Relaxed crystal structures

Ca2RhAu (Fm-3m), relaxed in r2SCAN:
{"group": "Fm-3m", "cell": {"a": 6.999}, "sites": [["Ca", "8c", 0.25, 0.25, 0.25], ["Au", "4a", 0, 0, 0], ["Rh", "4b", 0.5, 0.5, 0.5]]}

Ca2PtAu (P4/mmm), relaxed in r2SCAN:
{"group": "P4/mmm", "cell": {"a": 3.538, "c": 7.086}, "sites": [["Ca", "2h", 0.5, 0.5, 0.2369], ["Pt", "1a", 0, 0, 0], ["Au", "1b", 0, 0, 0.5]]}

CaAuSn (Pnma), relaxed in r2SCAN:
{"group": "Pnma", "cell": {"a": 7.462, "b": 4.714, "c": 8.152}, "sites": [["Ca", "4c", 0.0062, 0.25, 0.704], ["Au", "4c", 0.296, 0.25, 0.4143], ["Sn", "4c", 0.1911, 0.25, 0.0877]]}

Ca5Pt3Au2 (P4/mmm), relaxed in r2SCAN:
{"group": "P4/mmm", "cell": {"a": 3.52, "c": 17.673}, "sites": [["Ca", "2h", 0.5, 0.5, 0.0956], ["Ca", "2h", 0.5, 0.5, 0.3092], ["Ca", "1d", 0.5, 0.5, 0.5], ["Pt", "1a", 0, 0, 0], ["Pt", "2g", 0, 0, 0.4031], ["Au", "2g", 0, 0, 0.2022]]}

Ca2IrAu (P4/mmm), relaxed in r2SCAN:
{"group": "P4/mmm", "cell": {"a": 3.408, "c": 7.367}, "sites": [["Ca", "2h", 0.5, 0.5, 0.2286], ["Ir", "1a", 0, 0, 0], ["Au", "1b", 0, 0, 0.5]]}

Ca5Pt3Au2 (Cmcm), relaxed in r2SCAN:
{"group": "Cmcm", "cell": {"a": 19.88, "b": 10.82, "c": 4.418}, "sites": [["Ca", "4c", 0, 0.1389, 0.25], ["Ca", "8g", 0.1929, 0.1377, 0.25], ["Ca", "8g", 0.4065, 0.1452, 0.25], ["Pt", "4c", 0, 0.4208, 0.25], ["Au", "8g", 0.1994, 0.4193, 0.25], ["Pt", "8g", 0.4005, 0.4208, 0.25]]}

Ca5Pt3Au2 (Cmcm), relaxed in r2SCAN:
{"group": "Cmcm", "cell": {"a": 3.964, "b": 10.82, "c": 22.147}, "sites": [["Ca", "4c", 0, 0.1408, 0.25], ["Ca", "8f", 0, 0.1411, 0.057], ["Ca", "8f", 0, 0.1413, 0.6568], ["Pt", "4c", 0, 0.4237, 0.25], ["Pt", "8f", 0, 0.4221, 0.6507], ["Au", "8f", 0, 0.4191, 0.0505]]}
